Relaxed structures from a DFT study of the reaction BH3* → BH2* + H* on Mo(110) precovered with 8.9 Cl per nm²

They can include metastable forms and reference structures, such as a clean host or a free molecule. Learned potentials proposed many of the starting structures, and made any amorphous part.

A slab (Cl10Mo64), relaxed in rev-vdW-DF2 with the first 32 atoms held:
74
Lattice="10.9074 0 0 -3.6358 10.2836 0 0 0 22.5" pbc="T T F"
Mo 0 0 6
Mo 2.727 0 6
Mo 5.454 0 6
Mo 8.181 0 6
Mo -0.909 2.571 6
Mo 1.818 2.571 6
Mo 4.545 2.571 6
Mo 7.272 2.571 6
Mo -1.818 5.142 6
Mo 0.909 5.142 6
Mo 3.636 5.142 6
Mo 6.363 5.142 6
Mo -2.727 7.713 6
Mo 0 7.713 6
Mo 2.727 7.713 6
Mo 5.454 7.713 6
Mo 0.909 1.285 8.226
Mo 3.636 1.285 8.226
Mo 6.363 1.285 8.226
Mo 9.089 1.285 8.226
Mo 0 3.856 8.226
Mo 2.727 3.856 8.226
Mo 5.454 3.856 8.226
Mo 8.181 3.856 8.226
Mo -0.909 6.427 8.226
Mo 1.818 6.427 8.226
Mo 4.545 6.427 8.226
Mo 7.272 6.427 8.226
Mo -1.818 8.998 8.226
Mo 0.909 8.998 8.226
Mo 3.636 8.998 8.226
Mo 6.363 8.998 8.226
Mo 4.557 2.563 10.431
Mo 7.287 2.571 10.423
Mo -1.802 5.147 10.422
Mo 6.368 5.137 10.43
Mo 0.896 5.151 10.414
Mo -2.724 7.711 10.399
Mo 0.001 7.696 10.422
Mo -0.903 10.28 10.43
Mo 1.823 10.27 10.424
Mo 8.178 0.002 10.528
Mo -0.907 2.563 10.49
Mo 1.813 2.569 10.498
Mo 3.635 5.149 10.498
Mo 2.735 7.713 10.491
Mo 10.885 0.015 10.553
Mo 5.433 7.728 10.552
Mo 8.15 3.846 12.504
Mo -0.934 6.445 12.536
Mo 0.907 9.033 12.505
Mo 0.948 1.286 12.632
Mo 6.375 1.278 12.597
Mo 3.68 1.352 12.647
Mo 5.406 3.796 12.645
Mo 2.648 3.914 12.59
Mo 4.557 6.391 12.633
Mo 7.357 6.404 12.639
Mo -1.766 8.925 12.638
Mo 0.052 3.877 12.703
Mo 1.816 6.37 12.704
Mo 6.405 8.968 12.654
Mo 9.063 1.336 12.874
Mo 3.579 9.01 12.87
Cl 2.302 0.282 14.513
Cl 5.954 5.45 14.514
Cl -0.162 2.288 14.626
Cl 7.56 2.518 14.575
Cl 3.805 3.093 14.604
Cl 0.104 5.713 14.614
Cl 3.242 7.105 14.625
Cl 7.821 7.968 14.585
Cl 1.966 10.029 14.575
Cl 5.22 9.806 14.663
